Relaxed surfaces of MnV2O6 (C2/m)

Miller indices refer to the conventional cell with roughly a = 9.3 Å, b = 3.5 Å, c = 6.7 Å, beta = 113.2°. A slab's termination, or an adsorbate's site, needn't be the most stable one. Unless it was free, the lattice is the bulk crystal's, which may come from another functional.

A (10-1) slab (8 Mn, 48 O and 16 V atoms), relaxed in r2SCAN:
72
Lattice="3.4908 0 0 0 18.2826 0 0 0 26.308" pbc="T T F"
O 0 7.373 7.442
O 0 16.514 7.442
O 1.745 0.241 7.548
O 1.745 9.383 7.547
O 0 4.684 8.001
O 0 13.825 8.001
V 0 0.307 8.103
V 0 9.449 8.103
O 0 2.08 8.209
O 0 11.221 8.209
Mn 1.745 3.264 8.366
Mn 1.745 12.405 8.366
V 0 6.252 8.639
V 0 15.393 8.639
O 1.745 6.44 9.236
O 1.745 15.581 9.236
O 0 8.929 9.663
O 0 18.07 9.663
O 1.745 3.732 10.34
O 1.745 12.873 10.34
O 0 6.052 10.718
O 0 15.193 10.718
V 1.745 6.252 11.276
V 1.745 15.393 11.276
O 1.745 1.303 11.417
O 1.745 10.444 11.417
Mn 0 0.059 11.669
Mn 0 9.2 11.669
V 1.745 2.944 11.813
O 1.745 7.829 11.845
V 1.745 12.086 11.813
O 1.745 16.97 11.844
O 0 3.108 12.362
O 0 12.25 12.362
O 1.745 5.258 12.638
O 1.745 14.399 12.638
O 0 0.452 13.67
O 0 9.594 13.67
O 1.745 2.602 13.946
O 1.745 11.743 13.946
V 0 2.766 14.495
O 0 7.023 14.463
V 0 11.907 14.495
O 0 16.164 14.464
Mn 1.745 5.652 14.639
Mn 1.745 14.793 14.639
O 0 4.407 14.891
O 0 13.548 14.891
V 0 8.6 15.032
V 0 17.741 15.032
O 1.745 8.8 15.59
O 1.745 17.941 15.59
O 0 1.979 15.968
O 0 11.12 15.968
O 1.745 5.922 16.645
O 1.745 15.064 16.645
O 0 8.412 17.072
O 0 17.553 17.072
V 1.745 8.6 17.669
V 1.745 17.741 17.669
Mn 0 2.446 17.942
Mn 0 11.588 17.942
O 1.745 3.63 18.099
O 1.745 12.772 18.099
V 1.745 5.403 18.205
V 1.745 14.545 18.205
O 1.745 1.027 18.307
O 1.745 10.168 18.307
O 0 5.469 18.761
O 0 14.61 18.761
O 1.745 7.479 18.866
O 1.745 16.62 18.866

A (111) slab (8 Mn, 48 O and 16 V atoms), relaxed in r2SCAN:
72
Lattice="4.9713 0 0 -2.3657 14.9092 0 0 0 24.0867" pbc="T T F"
O 3.477 5.55 6.849
O 2.294 13.005 6.849
O 2.35 0.169 6.975
O 1.168 7.624 6.975
O 2.439 2.992 7.255
O 1.256 10.446 7.255
V 2.465 6.796 7.603
V 1.282 14.251 7.603
Mn 1.139 1.661 7.979
V 3.354 4.101 8.044
Mn -0.044 9.116 7.979
V 2.171 11.556 8.044
O -0.12 3.395 8.192
O -1.302 10.849 8.192
O 4.591 0.424 8.538
O 3.408 7.879 8.538
O 1.91 5.575 8.705
O 0.727 13.029 8.705
O 2.728 3.707 9.854
O 1.546 11.162 9.854
O 1.647 1.249 10.013
O 0.465 8.703 10.013
O -0.27 5.775 10.109
O -1.453 13.23 10.109
V 1.237 5.128 10.372
V 0.054 12.583 10.372
Mn 4.93 0 10.673
Mn 3.747 7.454 10.673
V 2.456 2.346 11.01
V 1.274 9.801 11.01
O 3.963 1.668 11.291
O 2.78 9.123 11.291
O 0.905 3.707 11.414
O 2.084 6.182 11.368
O -0.278 11.161 11.414
O 0.901 13.636 11.368
O 1.658 1.919 12.673
O -0.704 6.899 12.719
O 0.475 9.373 12.672
O -1.887 14.353 12.719
O 3.571 3.958 12.796
O 2.389 11.412 12.796
V 0.106 3.279 13.077
V -1.076 10.734 13.076
Mn 2.604 5.626 13.413
Mn 1.421 13.08 13.413
V 1.326 0.497 13.715
V 0.143 7.952 13.715
O 1.65 7.305 13.977
O 0.467 14.76 13.977
O 0.915 4.377 14.074
O -0.267 11.831 14.074
O -0.166 1.919 14.233
O -1.348 9.373 14.233
O 0.653 0.051 15.382
O -0.53 7.505 15.382
O 2.943 5.202 15.549
O 1.76 12.656 15.549
O 2.682 2.231 15.895
O 1.5 9.686 15.895
V 4.18 1.525 16.043
V 2.998 8.979 16.043
Mn 1.424 3.964 16.108
Mn 0.242 11.419 16.108
V 3.887 6.284 16.484
V 2.704 13.738 16.484
O 0.124 2.634 16.832
O -1.059 10.088 16.832
O 0.212 5.456 17.112
O -0.97 12.911 17.112
O 4.057 0.075 17.238
O 2.875 7.53 17.238

A (201) slab (8 Mn, 48 O and 16 V atoms), relaxed in r2SCAN:
72
Lattice="3.4908 0 0 0 19.0157 0 0 0 27.1412" pbc="T T F"
O 1.745 0.468 7.261
O 0 9.977 7.261
O 1.745 5.333 8.565
O 0 14.841 8.565
V 1.745 0.058 8.777
O 0 7.382 8.799
V 0 9.566 8.777
O 1.745 16.89 8.8
O 1.745 8.967 9.086
O 0 18.474 9.086
V 1.745 6.886 9.206
V 0 16.394 9.207
Mn 1.745 3.534 9.392
Mn 0 13.042 9.392
O 1.745 1.586 9.651
O 0 11.094 9.651
O 0 3.938 10.41
O 1.745 13.446 10.41
O 1.745 6.655 10.873
O 0 16.162 10.873
O 0 8.929 11.421
O 1.745 18.436 11.421
O 0 1.511 11.863
O 1.745 11.019 11.863
V 1.745 0.95 12.052
V 0 3.624 12.102
V 0 10.458 12.052
V 1.745 13.132 12.101
O 1.745 3.122 12.217
Mn 0 7.069 12.17
O 0 12.63 12.217
Mn 1.745 16.577 12.17
O 0 5.149 12.836
O 1.745 14.657 12.837
O 1.745 7.466 13.402
O 0 16.974 13.402
O 1.745 0.718 13.74
O 0 10.226 13.74
O 0 3.034 14.305
O 1.745 12.542 14.305
O 1.745 5.061 14.924
O 0 14.569 14.924
Mn 0 1.115 14.971
V 0 4.56 15.04
Mn 1.745 10.622 14.971
V 1.745 14.068 15.039
V 1.745 7.233 15.089
V 0 16.741 15.089
O 0 6.672 15.278
O 1.745 16.18 15.278
O 1.745 8.762 15.72
O 0 18.271 15.72
O 1.745 1.529 16.268
O 0 11.036 16.268
O 0 4.245 16.731
O 1.745 13.753 16.731
O 1.745 6.598 17.49
O 0 16.105 17.491
Mn 1.745 4.649 17.749
Mn 0 14.157 17.749
V 1.745 1.297 17.935
V 0 10.805 17.935
O 0 8.725 18.055
O 1.745 18.232 18.055
O 0 0.801 18.341
O 1.745 10.309 18.342
V 1.745 8.125 18.364
V 0 17.633 18.364
O 1.745 2.85 18.576
O 0 12.358 18.576
O 1.745 7.714 19.88
O 0 17.223 19.88

A (110) slab (8 Mn, 48 O and 16 V atoms), relaxed in r2SCAN:
72
Lattice="4.9713 0 0 0.1545 12.4875 0 0 0 26.5043" pbc="T T F"
O 1.274 3.6 7.385
O 3.836 9.844 7.386
O 1.584 0.82 7.46
O 4.157 7.069 7.463
V 2.356 2.2 7.907
V 4.926 8.45 7.912
O 4.022 1.811 8.035
O 1.622 8.061 8.042
O 3.739 4.523 8.355
O 1.326 10.763 8.354
Mn 0.037 0.018 8.526
Mn 2.607 6.267 8.528
V 0.245 3.939 8.843
V 2.803 10.177 8.842
O 1.769 2.484 9.515
O 1.035 5.311 9.487
O 4.335 8.73 9.517
O 3.593 11.55 9.487
O 0.471 0.379 10.588
O 4.712 3.187 10.556
O 3.038 6.625 10.591
O 2.303 9.428 10.558
V 1.281 1.76 11.143
V 3.846 8.006 11.146
O 2.795 1.237 11.615
Mn 1.371 5.706 11.631
O 0.389 7.483 11.618
Mn 3.933 11.948 11.63
O 2.33 3.923 11.746
O 4.893 10.165 11.748
V 3.907 3.482 12.147
V 1.498 9.725 12.148
O 0.385 2.102 12.653
O 4.653 4.888 12.685
O 2.95 8.347 12.656
O 2.244 11.131 12.686
O 3.471 2.722 13.848
O 1.767 6.182 13.819
O 4.331 12.426 13.819
O 1.064 8.967 13.851
V 4.922 1.345 14.356
V 2.514 7.587 14.358
O 1.528 0.904 14.756
O 4.09 7.146 14.758
O 1.06 3.586 14.886
Mn 0.078 5.363 14.873
O 3.625 9.832 14.89
Mn 2.642 11.609 14.874
V 2.575 3.063 15.358
V 0.168 9.309 15.361
O 4.118 1.641 15.946
O 3.383 4.444 15.913
O 1.709 7.883 15.948
O 0.978 10.69 15.916
O 2.085 2.34 16.987
O 0.414 5.759 17.017
O 4.651 8.585 16.99
O 2.982 12.007 17.017
V 3.617 0.892 17.663
V 1.204 7.131 17.662
Mn 3.813 4.803 17.977
Mn 1.412 11.051 17.978
O 0.123 0.306 18.15
O 2.681 6.546 18.149
O 4.798 3.008 18.462
O 2.398 9.259 18.47
V 1.494 2.619 18.593
V 4.064 8.869 18.597
O 2.263 4 19.041
O 4.836 10.249 19.044
O 2.585 1.225 19.118
O 0.175 7.469 19.119

A (11-2) slab (10 Mn, 60 O and 20 V atoms), relaxed in r2SCAN:
90
Lattice="4.9713 0 0 0.2234 16.7226 0 0 0 26.3323" pbc="T T F"
O 4.177 6.667 6.877
O 4.289 15.029 6.877
O 3.169 0.792 7.317
O 3.281 9.153 7.318
O 1.614 6.704 7.443
O 1.726 15.064 7.443
O 4.746 4.162 7.85
V 3.119 7.533 7.798
O 4.858 12.524 7.85
V 3.231 15.894 7.798
Mn 3.92 2.383 8.218
Mn 4.032 10.744 8.218
V 0.381 5.678 8.299
V 0.492 14.039 8.299
O 4.11 6.658 9.278
O 4.222 15.019 9.278
O 0.121 1.39 9.537
O 0.233 9.752 9.537
O 1.357 5.3 9.596
O 2.479 8.283 9.622
O 1.469 13.661 9.596
O 2.591 16.645 9.622
O 2.467 2.692 9.695
O 2.579 11.054 9.695
V 1.584 1.368 10.328
V 1.696 9.73 10.328
Mn 2.387 4.418 10.979
V 3.738 7.518 10.967
Mn 2.498 12.779 10.979
V 3.85 15.879 10.967
O 0.309 7.591 11.584
O 0.421 15.953 11.584
O 2.907 0.663 11.759
O 2.942 6.291 11.818
O 3.019 9.024 11.759
O 3.054 14.653 11.818
O 1.026 2.122 12.011
O 1.138 10.484 12.011
O 3.495 3.354 12.249
O 3.607 11.715 12.249
O 0.808 4.764 12.327
O 0.92 13.125 12.327
V 0.049 3.399 12.977
V 0.161 11.76 12.977
Mn 1.295 6.607 13.166
Mn 1.406 14.969 13.166
V 2.428 1.454 13.356
V 2.54 9.816 13.356
O 1.669 0.089 14.005
O 1.781 8.451 14.005
O 3.953 1.499 14.083
O 4.065 9.861 14.084
O 1.452 2.731 14.322
O 1.563 11.092 14.322
O 4.618 6.923 14.515
O 4.73 15.285 14.515
O 4.541 4.19 14.573
O 4.653 12.552 14.573
O 2.28 5.624 14.748
O 2.392 13.985 14.748
Mn 0.091 0.435 15.353
V 3.822 5.697 15.366
Mn 0.203 8.797 15.354
V 3.934 14.058 15.366
V 0.893 3.485 16.005
V 1.005 11.847 16.005
O 4.982 2.161 16.637
O 5.094 10.522 16.637
O 0.11 4.931 16.71
O 1.232 7.915 16.737
O 0.221 13.293 16.71
O 1.344 16.276 16.737
O 2.356 3.463 16.795
O 2.468 11.824 16.795
O 3.45 6.557 17.054
O 3.562 14.918 17.054
V 2.208 7.537 18.033
V 2.32 15.898 18.033
Mn 3.528 2.47 18.114
Mn 3.64 10.832 18.114
O 2.703 0.691 18.483
V 4.441 5.682 18.534
O 2.815 9.052 18.482
V 4.553 14.043 18.534
O 0.975 6.511 18.889
O 1.087 14.873 18.889
O 4.28 4.062 19.015
O 4.392 12.423 19.015
O 3.383 6.547 19.455
O 3.495 14.909 19.455

A (20-1) slab (6 Mn, 36 O and 12 V atoms), relaxed in r2SCAN:
54
Lattice="3.4908 0 0 0 13.0394 0 0 0 29.1103" pbc="T T F"
O 0 4.213 7.358
O 1.745 10.734 7.36
V 0 3.979 8.911
V 1.745 10.499 8.912
O 0 2.271 9.226
O 1.745 8.791 9.228
O 1.745 4.472 9.357
O 0 10.993 9.357
Mn 1.745 1.511 10.183
Mn 0 8.029 10.183
O 0 0.41 10.917
O 0 4.901 10.905
O 1.745 6.927 10.917
O 1.745 11.423 10.904
V 1.745 5.274 11.307
V 0 11.797 11.307
O 1.745 2.841 11.712
O 0 9.358 11.712
O 1.745 5.21 12.991
O 0 11.731 12.99
V 1.745 2.681 13.381
V 0 9.199 13.38
O 1.745 1.03 13.696
O 0 7.548 13.695
O 0 3.101 13.779
O 1.745 9.619 13.778
Mn 0 0 14.555
Mn 1.745 6.52 14.555
O 1.745 3.42 15.333
O 0 9.939 15.332
O 0 5.491 15.415
O 1.745 12.009 15.414
V 0 3.84 15.731
V 1.745 10.358 15.73
O 0 1.308 16.12
O 1.745 7.829 16.12
O 0 3.681 17.398
O 1.745 10.198 17.398
V 0 1.243 17.804
V 1.745 7.766 17.803
O 1.745 1.616 18.206
O 1.745 6.113 18.194
O 0 8.138 18.205
O 0 12.629 18.194
Mn 0 5.01 18.927
Mn 1.745 11.529 18.928
O 0 2.046 19.753
O 1.745 8.567 19.754
O 1.745 4.249 19.883
O 0 10.769 19.884
V 1.745 2.541 20.198
V 0 9.061 20.199
O 1.745 2.306 21.75
O 0 8.827 21.752

A (001) slab (2 Mn, 12 O and 4 V atoms), relaxed in r2SCAN:
18
Lattice="3.4908 0 0 -1.7454 4.6549 0 0 0 26.1104" pbc="T T F"
O 1.745 2.903 7.155
V 0 2.657 7.779
O 0 1.095 8.263
O 0 3.575 9.194
Mn 1.745 4.65 9.961
O 1.745 1.131 10.669
O 1.745 3.605 11.7
V 1.745 1.981 12.12
O 0 1.738 12.653
O 1.745 0.345 13.456
V 0 0.101 13.99
O 1.745 3.133 14.41
O 0 0.952 15.44
Mn 1.745 2.087 16.149
O 0 3.162 16.917
O 1.745 0.987 17.847
V 0 4.08 18.332
O 1.745 3.835 18.956

A (22-1) slab (8 Mn, 48 O and 16 V atoms), relaxed in r2SCAN:
72
Lattice="4.9713 0 0 -1.0711 12.4424 0 0 0 27.0589" pbc="T T F"
O 1.5 10.356 6.195
O 0.894 7.827 7.092
V 1.473 9.392 7.449
O 0.095 3.548 7.603
O 2.658 4.805 8.222
Mn 1.491 6.368 8.177
O 3.106 9.084 8.166
O 0.232 0.794 8.401
V 1.038 2.229 8.437
O 2.697 1.92 8.606
V 4.077 4.295 8.94
O 0.937 10.163 9.019
O -0.104 5.758 9.275
Mn 3.628 0.359 9.604
O 0.519 2.982 9.927
O 1.903 7.43 9.9
V 2.771 8.925 9.919
O 3.563 11.031 10.048
O -0.71 8.542 10.572
V 0.187 10.734 10.576
O 3.478 3.965 10.726
O 0.918 12.255 10.753
Mn 0.257 6.824 11.142
O 1.743 9.617 11.33
O 4.116 1.235 11.508
V -0.02 2.694 11.668
O 1.164 5.081 11.687
V 2.724 4.754 12.186
O 1.482 2.338 12.289
O 3.502 6.237 12.298
O -0.165 10.498 12.419
Mn 2.447 0.652 12.786
O 4.106 3.487 13.029
O 0.629 7.789 12.985
V 1.391 9.303 13.125
O 2.379 11.447 13.329
O 2.937 8.942 13.719
V 3.925 11.085 13.923
O 2.28 4.46 14.017
O 0.787 0.156 14.062
Mn 3.94 7.294 14.261
O 0.509 9.889 14.629
O 2.884 1.71 14.749
O -0.067 5.608 14.758
V 3.662 3.193 14.861
O 0.251 2.866 15.36
V 1.435 5.253 15.378
O 2.27 6.711 15.539
O 3.573 10.771 15.718
Mn 1.159 1.122 15.904
O 2.909 3.982 16.321
O -0.574 8.133 16.295
V 0.158 9.654 16.472
O 1.055 11.847 16.475
O 1.753 9.358 16.999
O 4.484 0.516 17.147
O 0.896 4.965 17.12
V 2.544 11.464 17.128
Mn 2.758 7.587 17.443
O 1.52 2.188 17.772
O -0.592 10.225 18.029
V 2.31 3.651 18.107
O 3.689 6.026 18.441
V 0.377 5.717 18.61
O 1.184 7.151 18.647
O 3.729 3.141 18.825
Mn -0.074 1.578 18.87
O 2.209 11.304 18.882
O 1.32 4.398 19.444
V 3.842 10.996 19.599
O 0.521 0.119 19.955
O 3.814 10.033 20.852

A (31-1) slab (10 Mn, 60 O and 20 V atoms), relaxed in r2SCAN:
90
Lattice="7.0061 0 0 -1.6297 12.3816 0 0 0 26.6653" pbc="T T F"
O 4.555 3.466 7.336
O 0.237 9.657 7.337
O 0.175 2.931 7.681
O 2.864 9.122 7.681
O 6.891 0.232 8.317
O 2.573 6.423 8.317
V 5.614 3.572 8.501
V 1.296 9.763 8.502
V 0.628 1.649 8.806
V 3.316 7.839 8.806
O 6 5.21 8.859
O 1.682 11.401 8.859
Mn 0.89 5.705 8.952
Mn 3.578 11.896 8.952
O 1.736 4.066 9.622
O 4.424 10.257 9.622
O 2.037 1.352 9.701
O 4.725 7.543 9.701
O 6.431 2.287 9.909
O 2.113 8.478 9.908
O 4.339 3.303 9.971
O 0.021 9.494 9.971
O 4.65 0.487 10.707
O 0.332 6.678 10.707
V 2.823 3.848 10.846
V 5.512 10.039 10.846
Mn 5.275 6.027 10.912
Mn 0.957 12.218 10.911
V 5.196 1.992 11.273
V 0.878 8.183 11.273
O 3.266 5.397 11.352
O -1.052 11.588 11.352
O 6.036 4.383 11.885
O 1.718 10.574 11.885
O 3.742 2.572 12.163
O 1.566 3.414 12.19
O -0.576 8.762 12.163
O 4.254 9.605 12.19
O 6.298 1.702 12.501
O 1.98 7.893 12.501
O 2.01 0.683 12.984
O 4.698 6.873 12.984
V 0.125 4.035 13.104
V 2.813 10.226 13.104
Mn 0 0 13.333
Mn 2.688 6.191 13.333
V 2.563 2.156 13.561
V 5.251 8.347 13.561
O 0.678 5.508 13.681
O 3.366 11.699 13.681
O 3.397 4.489 14.164
O -0.921 10.68 14.164
O 1.122 2.777 14.475
O 5.953 3.619 14.502
O 3.81 8.968 14.476
O 1.635 9.81 14.502
O 3.658 1.807 14.78
O -0.659 7.998 14.78
O 6.428 0.794 15.314
O 2.11 6.985 15.314
V 4.498 4.199 15.392
V 0.18 10.39 15.392
Mn 4.419 0.164 15.754
V -0.135 2.343 15.819
Mn 0.102 6.354 15.754
V 2.553 8.534 15.819
O 5.045 5.704 15.958
O 0.727 11.895 15.958
O 5.356 2.888 16.694
O 1.038 9.079 16.694
O 3.263 3.904 16.757
O -1.055 10.094 16.757
O 0.953 2.125 17.043
O 0.652 4.839 16.964
O 3.641 8.315 17.043
O 3.34 11.03 16.964
Mn 1.799 0.485 17.714
Mn 4.487 6.676 17.714
O 3.694 0.98 17.806
O -0.624 7.171 17.806
V 2.06 4.542 17.859
V 4.749 10.733 17.859
V 4.08 2.619 18.164
V -0.237 8.809 18.164
O 2.803 5.959 18.348
O -1.515 12.149 18.348
O 2.513 3.26 18.985
O 5.201 9.451 18.985
O 5.139 2.725 19.329
O 0.821 8.916 19.329
